Relaxed structures: Fm-3m Au(110) on P61 In2Se3(10-10)

12 cells of Au(110) on 1 of In2Se3(10-10), with [1-1-1] along [1-210]; the film is strained by +1.1% and −4.1% in the plane and +2.6% along its normal. The learned potential PET-MAD placed the film on the substrate, for up to three pairs of terminations. DFT then relaxed up to 6 Å on each side of the interface, with the rest of the substrate held and the rest of the film rigid, and the same atoms of each slab alone.

The interface (Au96In48Se72), relaxed in r2SCAN+rVV10:
216
Lattice="7.2031 0 0 0 19.3163 0 0 0 50.4" pbc="T T F"
Se 5.067 2.857 7.324
Se 2.423 6.289 7.599
Se 4.628 10.372 7.585
Se 2.018 13.69 7.725
Se 2.478 18.684 7.732
Se 5.296 15.627 7.884
In 4.662 0.604 8.325
In 2.98 3.968 8.253
In 4.364 12.811 8.304
In 2.749 16.016 8.42
Se 5.8 6.843 9.499
Se 1.254 2.766 9.736
Se 1.232 9.594 9.682
In 1.194 6.951 9.761
In 5.759 9.678 9.763
In 6.253 16.294 10.14
In 1.425 19.25 10.133
Se 6.122 12.696 10.257
Se 5.993 19.046 10.29
Se 1.54 16.506 10.704
Se 5.126 3.634 11.694
In 4.76 6.54 11.866
Se 2.163 12.815 11.87
In 2.555 3.28 11.979
Se 2.17 6.09 12.023
In 2.267 10.158 11.984
Se 4.597 16.055 12.133
Se 2.922 0.422 12.208
Se 4.711 9.368 12.187
In 4.662 13.394 12.19
Se 6.079 18.993 13.959
In 6.081 3.753 14.102
Se 6.271 6.388 14.081
Se 0.728 10.049 14.068
Se 1.41 15.774 14.124
In 1.287 0.534 14.198
In 1.052 12.889 14.274
In 6.03 16.108 14.344
Se 1.401 3.168 14.351
Se 5.689 13.268 14.522
Se 2.241 6.829 15.782
Se 4.87 9.607 15.966
Se 4.669 2.896 16.071
In 4.794 6.973 16.141
In 2.225 9.669 16.166
In 4.978 0.011 16.306
In 2.409 16.631 16.331
Se 2.534 12.555 16.401
Se 2.333 19.265 16.507
Se 4.962 16.488 16.69
Se 1.514 3.61 17.95
In 1.173 6.45 18.128
Se 5.802 12.826 18.121
In 6.151 3.23 18.198
Se 5.793 6.116 18.348
In 5.916 10.192 18.274
Se 6.476 0.391 18.404
In 1.122 13.412 18.37
Se 0.932 16.046 18.391
Se 1.124 9.335 18.514
Se 2.478 18.993 20.197
In 2.48 3.753 20.34
Se 2.67 6.388 20.319
Se 4.329 10.049 20.306
In 4.889 0.534 20.436
Se 5.012 15.774 20.362
In 4.654 12.889 20.512
Se 5.002 3.168 20.589
In 2.428 16.108 20.582
Se 2.088 13.268 20.76
Se 5.843 6.829 22.02
Se 1.269 9.607 22.203
Se 1.067 2.896 22.309
In 1.193 6.973 22.379
In 5.827 9.669 22.404
In 1.377 0.011 22.544
Se 6.136 12.555 22.639
In 6.01 16.631 22.57
Se 5.934 19.265 22.745
Se 1.36 16.488 22.928
Se 5.115 3.61 24.188
In 2.55 3.23 24.436
In 4.775 6.45 24.366
Se 2.201 12.826 24.359
In 2.314 10.192 24.512
Se 2.874 0.391 24.642
Se 2.191 6.116 24.586
In 4.723 13.412 24.608
Se 4.534 16.046 24.629
Se 4.726 9.335 24.752
Se 6.075 18.965 26.318
Se 6.305 6.405 26.545
Se 1.395 15.801 26.467
In 6.067 3.782 26.592
Se 0.783 10.035 26.58
In 1.252 0.545 26.652
Se 1.382 3.17 26.838
In 1.094 12.923 26.766
In 6.032 16.041 26.799
Se 5.729 13.235 26.987
Se 2.353 6.823 28.319
Se 4.957 9.726 28.375
Se 4.582 2.86 28.486
In 4.9 7.11 28.626
In 2.349 9.722 28.626
In 4.905 19.217 28.614
In 2.353 16.626 28.69
Se 2.697 12.647 28.783
Se 2.291 19.237 28.954
Se 4.9 16.441 29.103
Se 1.448 3.024 30.536
In 1.635 5.68 30.563
Se 5.987 13.235 30.587
In 5.86 2.823 30.744
Se 6.135 6.227 30.738
Se 0.86 15.947 30.692
Se 6.349 0.186 30.757
In 5.673 10.656 30.757
Se 1.071 9.776 30.914
In 2.105 13.561 31.165
Au 4.608 14.339 32.43
Au 4.871 4.676 32.514
Au 2.558 1.585 32.567
Au 0.11 7.922 32.606
Au 2.491 11.16 32.605
Au 2.55 16.223 32.611
Au 4.668 19.05 32.584
Au 0.018 17.613 32.741
Au 2.661 6.44 32.831
Au 4.731 9.429 32.846
Au 7.201 12.775 32.805
Au 0.236 3.19 32.911
Au 4.936 2.301 33.977
Au 4.772 11.962 34.121
Au 2.415 13.606 34.098
Au 4.827 16.69 34.052
Au 2.456 18.532 34.089
Au 0.072 0.692 34.18
Au 2.629 3.96 34.166
Au 0.206 5.626 34.204
Au 4.981 7.067 34.2
Au 2.399 8.792 34.232
Au 7.168 10.319 34.178
Au 0.006 15.215 34.178
Au 2.534 1.535 35.629
Au 4.961 4.681 35.646
Au 0.015 12.776 35.625
Au 4.806 14.372 35.631
Au 2.455 16.027 35.605
Au 0.048 17.608 35.641
Au 4.869 19.218 35.586
Au 0.129 3.124 35.675
Au 2.569 6.347 35.717
Au 0.074 7.971 35.691
Au 4.811 9.534 35.71
Au 2.42 11.201 35.664
Au 0.094 0.704 37.129
Au 4.902 2.29 37.111
Au 2.515 3.915 37.131
Au 0.105 5.529 37.141
Au 0.046 10.385 37.138
Au 4.848 11.98 37.119
Au 2.437 13.611 37.116
Au 0.04 15.186 37.121
Au 4.866 16.819 37.103
Au 2.475 18.406 37.11
Au 4.908 7.127 37.163
Au 2.446 8.768 37.163
Au 2.473 1.511 38.619
Au 0.072 3.12 38.619
Au 4.874 4.73 38.619
Au 2.473 6.34 38.619
Au 0.072 7.95 38.619
Au 4.874 9.559 38.619
Au 2.473 11.169 38.619
Au 0.072 12.779 38.619
Au 4.874 14.388 38.619
Au 2.473 15.998 38.619
Au 0.072 17.608 38.619
Au 4.874 19.218 38.619
Au 0.076 0.706 40.092
Au 4.878 2.316 40.092
Au 2.477 3.925 40.092
Au 0.076 5.535 40.092
Au 4.878 7.145 40.092
Au 2.477 8.754 40.092
Au 0.076 10.364 40.092
Au 4.878 11.974 40.092
Au 2.477 13.584 40.092
Au 0.076 15.193 40.092
Au 4.878 16.803 40.092
Au 2.477 18.413 40.092
Au 2.476 1.514 41.675
Au 0.075 3.123 41.675
Au 4.877 4.733 41.675
Au 2.476 6.343 41.675
Au 0.075 7.952 41.675
Au 4.877 9.562 41.675
Au 2.476 11.172 41.675
Au 0.075 12.781 41.675
Au 4.877 14.391 41.675
Au 2.476 16.001 41.675
Au 0.075 17.611 41.675
Au 4.877 19.22 41.675
Au 0.075 0.709 43.023
Au 4.877 2.318 43.023
Au 2.476 3.928 43.023
Au 0.075 5.538 43.023
Au 4.877 7.147 43.023
Au 2.476 8.757 43.023
Au 0.075 10.367 43.023
Au 4.877 11.976 43.023
Au 2.476 13.586 43.023
Au 0.075 15.196 43.023
Au 4.877 16.805 43.023
Au 2.476 18.415 43.023

The strained slab of Fm-3m Au(110) alone (Au96), relaxed in r2SCAN+rVV10:
96
Lattice="7.2031 0 0 0 19.3163 0 0 0 24" pbc="T T F"
Au 2.477 1.506 6.874
Au 0.076 3.116 6.874
Au 4.878 4.726 6.874
Au 2.477 6.335 6.874
Au 0.076 7.945 6.874
Au 4.878 9.555 6.874
Au 2.477 11.164 6.874
Au 0.076 12.774 6.874
Au 4.878 14.384 6.874
Au 2.477 15.993 6.874
Au 0.076 17.603 6.874
Au 4.878 19.213 6.874
Au 0.075 0.701 8.218
Au 4.877 2.311 8.218
Au 2.476 3.921 8.218
Au 0.075 5.53 8.218
Au 4.877 7.14 8.218
Au 2.476 8.75 8.218
Au 0.075 10.36 8.218
Au 4.877 11.969 8.218
Au 2.476 13.579 8.218
Au 0.075 15.189 8.218
Au 4.877 16.798 8.218
Au 2.476 18.408 8.218
Au 2.474 1.507 9.793
Au 0.073 3.116 9.793
Au 4.875 4.726 9.793
Au 2.474 6.336 9.793
Au 0.073 7.946 9.793
Au 4.875 9.555 9.793
Au 2.474 11.165 9.793
Au 0.073 12.775 9.793
Au 4.875 14.384 9.793
Au 2.474 15.994 9.793
Au 0.073 17.604 9.793
Au 4.875 19.213 9.793
Au 0.072 0.702 11.238
Au 4.874 2.312 11.238
Au 2.473 3.921 11.238
Au 0.072 5.531 11.238
Au 4.874 7.141 11.238
Au 2.473 8.751 11.238
Au 0.072 10.36 11.238
Au 4.874 11.97 11.238
Au 2.473 13.58 11.238
Au 0.072 15.189 11.238
Au 4.874 16.799 11.238
Au 2.473 18.409 11.238
Au 2.474 1.507 12.759
Au 0.072 3.117 12.759
Au 4.875 4.727 12.759
Au 2.474 6.336 12.759
Au 0.072 7.946 12.759
Au 4.875 9.556 12.759
Au 2.474 11.165 12.759
Au 0.072 12.775 12.759
Au 4.875 14.385 12.759
Au 2.474 15.995 12.759
Au 0.072 17.604 12.759
Au 4.875 19.214 12.759
Au 0.077 0.702 14.232
Au 4.879 2.312 14.232
Au 2.478 3.922 14.232
Au 0.077 5.532 14.232
Au 4.879 7.141 14.232
Au 2.478 8.751 14.232
Au 0.077 10.361 14.232
Au 4.879 11.97 14.232
Au 2.478 13.58 14.232
Au 0.077 15.19 14.232
Au 4.879 16.799 14.232
Au 2.478 18.409 14.232
Au 2.477 1.51 15.815
Au 0.076 3.12 15.815
Au 4.878 4.729 15.815
Au 2.477 6.339 15.815
Au 0.076 7.949 15.815
Au 4.878 9.559 15.815
Au 2.477 11.168 15.815
Au 0.076 12.778 15.815
Au 4.878 14.388 15.815
Au 2.477 15.997 15.815
Au 0.076 17.607 15.815
Au 4.878 19.217 15.815
Au 0.076 0.705 17.163
Au 4.878 2.315 17.163
Au 2.477 3.924 17.163
Au 0.076 5.534 17.163
Au 4.878 7.144 17.163
Au 2.477 8.754 17.163
Au 0.076 10.363 17.163
Au 4.878 11.973 17.163
Au 2.477 13.583 17.163
Au 0.076 15.192 17.163
Au 4.878 16.802 17.163
Au 2.477 18.412 17.163

The interface (Au96In48Se72), relaxed in r2SCAN+rVV10:
216
Lattice="7.2031 0 0 0 19.3163 0 0 0 50.4" pbc="T T F"
Se 1.992 7.139 6.819
Se 1.872 12.246 6.971
Se 4.863 9.611 7.142
In 4.394 7.189 7.693
In 2.194 9.88 7.691
Se 1.607 3.582 8.918
Se 5.685 5.518 8.978
Se 6.052 0.214 9.079
Se 5.806 12.927 9.142
In 1.224 13.556 9.135
Se 1.3 16.096 9.074
In 0.967 6.34 9.153
In 5.927 10.398 9.439
In 6.468 2.644 9.475
Se 0.909 9.1 9.801
Se 2.375 19.102 11.11
Se 2.63 6.308 11.227
In 2.626 3.654 11.334
Se 4.257 10.029 11.316
Se 4.916 15.878 11.318
In 4.848 0.385 11.355
In 2.253 16.042 11.435
In 4.637 13.115 11.499
Se 2.059 13.185 11.606
Se 5.124 3.087 11.684
Se 5.843 6.829 12.953
Se 1.269 9.607 13.137
Se 1.067 2.896 13.242
In 1.193 6.973 13.312
In 5.827 9.669 13.337
In 1.377 0.011 13.477
In 6.01 16.631 13.503
Se 6.136 12.555 13.573
Se 5.934 19.265 13.678
Se 1.36 16.488 13.861
Se 5.115 3.61 15.121
In 4.775 6.45 15.299
Se 2.201 12.826 15.292
In 2.55 3.23 15.369
In 2.314 10.192 15.446
Se 2.191 6.116 15.519
In 4.723 13.412 15.541
Se 2.874 0.391 15.575
Se 4.534 16.046 15.563
Se 4.726 9.335 15.685
Se 6.079 18.993 17.368
In 6.081 3.753 17.512
Se 6.271 6.388 17.49
Se 0.728 10.049 17.477
Se 1.41 15.774 17.533
In 1.287 0.534 17.607
In 1.052 12.889 17.683
Se 1.401 3.168 17.761
In 6.03 16.108 17.753
Se 5.689 13.268 17.931
Se 2.241 6.829 19.191
Se 4.87 9.607 19.375
Se 4.669 2.896 19.48
In 4.794 6.973 19.55
In 2.225 9.669 19.575
In 4.978 0.011 19.715
In 2.409 16.631 19.741
Se 2.534 12.555 19.811
Se 2.333 19.265 19.916
Se 4.962 16.488 20.099
Se 1.514 3.61 21.359
In 1.173 6.45 21.537
Se 5.802 12.826 21.53
In 6.151 3.23 21.607
In 5.916 10.192 21.684
Se 6.476 0.391 21.813
Se 5.793 6.116 21.757
In 1.122 13.412 21.779
Se 0.932 16.046 21.801
Se 1.124 9.335 21.923
Se 2.478 18.993 23.606
In 2.48 3.753 23.75
Se 2.67 6.388 23.728
Se 4.329 10.049 23.715
In 4.889 0.534 23.845
Se 5.012 15.774 23.771
In 4.654 12.889 23.921
Se 5.002 3.168 23.998
In 2.428 16.108 23.991
Se 2.088 13.268 24.169
Se 5.843 6.829 25.429
Se 1.269 9.607 25.613
Se 1.067 2.896 25.718
In 1.193 6.973 25.788
In 5.827 9.669 25.813
In 1.377 0.011 25.953
Se 6.136 12.555 26.049
In 6.01 16.631 25.979
Se 5.934 19.265 26.154
Se 1.36 16.488 26.337
Se 5.173 3.811 27.657
In 2.6 3.39 27.82
In 4.843 6.604 27.884
In 4.441 12.96 27.923
Se 4.478 15.681 27.881
Se 2.847 0.577 27.995
Se 2.205 6.249 28.038
In 2.232 9.837 28.071
Se 4.808 9.413 28.168
Se 1.921 12.476 28.261
Se 1.332 15.847 29.571
Se 5.891 19.256 29.573
In 1.037 0.798 29.842
In 6.166 15.06 29.768
In 6.085 4.188 30.073
Se 1.345 3.356 30.321
Se 6.15 6.742 30.257
Se 5.706 12.505 30.253
Se 1.904 9.463 30.75
In 1.167 11.987 30.834
Se 2.559 18.752 31.421
Se 4.534 16.131 31.48
Se 4.422 3.073 31.688
In 1.466 15.6 32.078
In 5.776 18.748 32.054
Au 5.903 6.754 32.88
Au 3.605 9.969 32.878
Au 1.084 8.321 32.989
Au 1.183 3.556 33.122
Au 3.612 5.073 33.087
Au 5.974 11.56 33.063
Au 1.214 13.103 33.225
Au 6.051 1.988 33.305
Au 3.705 14.574 33.35
Au 6.152 16.259 33.44
Au 1.091 18.06 33.366
Au 3.568 0.409 33.498
Au 3.528 7.518 34.349
Au 1.174 5.992 34.428
Au 5.888 9.13 34.387
Au 1.138 10.663 34.543
Au 6.007 4.469 34.616
Au 3.613 12.174 34.623
Au 1.129 1.231 34.709
Au 3.534 2.828 34.839
Au 6.032 13.816 34.753
Au 3.589 17.166 34.811
Au 5.975 18.851 34.849
Au 1.232 15.539 34.863
Au 5.931 6.842 36.02
Au 1.145 8.312 36.04
Au 3.557 9.816 36.042
Au 1.128 3.663 36.134
Au 3.546 5.268 36.145
Au 5.989 11.415 36.15
Au 5.953 2.015 36.248
Au 1.206 13.052 36.19
Au 3.606 14.671 36.216
Au 3.545 0.346 36.278
Au 5.975 16.353 36.283
Au 1.168 18.029 36.267
Au 5.951 4.422 37.618
Au 1.141 5.989 37.642
Au 5.961 9.104 37.649
Au 1.181 10.681 37.62
Au 3.583 12.265 37.632
Au 1.15 1.159 37.661
Au 3.541 2.794 37.685
Au 3.551 7.565 37.658
Au 5.971 13.914 37.666
Au 1.18 15.543 37.7
Au 3.557 17.177 37.681
Au 5.954 18.832 37.699
Au 3.56 0.297 39.159
Au 5.961 1.906 39.159
Au 1.159 3.516 39.159
Au 3.56 5.126 39.159
Au 5.961 6.735 39.159
Au 1.159 8.345 39.159
Au 3.56 9.955 39.159
Au 5.961 11.565 39.159
Au 1.159 13.174 39.159
Au 3.56 14.784 39.159
Au 5.961 16.394 39.159
Au 1.159 18.003 39.159
Au 1.163 1.102 40.632
Au 3.564 2.711 40.632
Au 5.965 4.321 40.632
Au 1.163 5.931 40.632
Au 3.564 7.54 40.632
Au 5.965 9.15 40.632
Au 1.163 10.76 40.632
Au 3.564 12.37 40.632
Au 5.965 13.979 40.632
Au 1.163 15.589 40.632
Au 3.564 17.199 40.632
Au 5.965 18.808 40.632
Au 3.563 0.294 42.215
Au 5.964 1.904 42.215
Au 1.162 3.513 42.215
Au 3.563 5.123 42.215
Au 5.964 6.733 42.215
Au 1.162 8.342 42.215
Au 3.563 9.952 42.215
Au 5.964 11.562 42.215
Au 1.162 13.171 42.215
Au 3.563 14.781 42.215
Au 5.964 16.391 42.215
Au 1.162 18.001 42.215
Au 1.163 1.099 43.563
Au 3.564 2.709 43.563
Au 5.965 4.318 43.563
Au 1.163 5.928 43.563
Au 3.564 7.538 43.563
Au 5.965 9.148 43.563
Au 1.163 10.757 43.563
Au 3.564 12.367 43.563
Au 5.965 13.977 43.563
Au 1.163 15.586 43.563
Au 3.564 17.196 43.563
Au 5.965 18.806 43.563
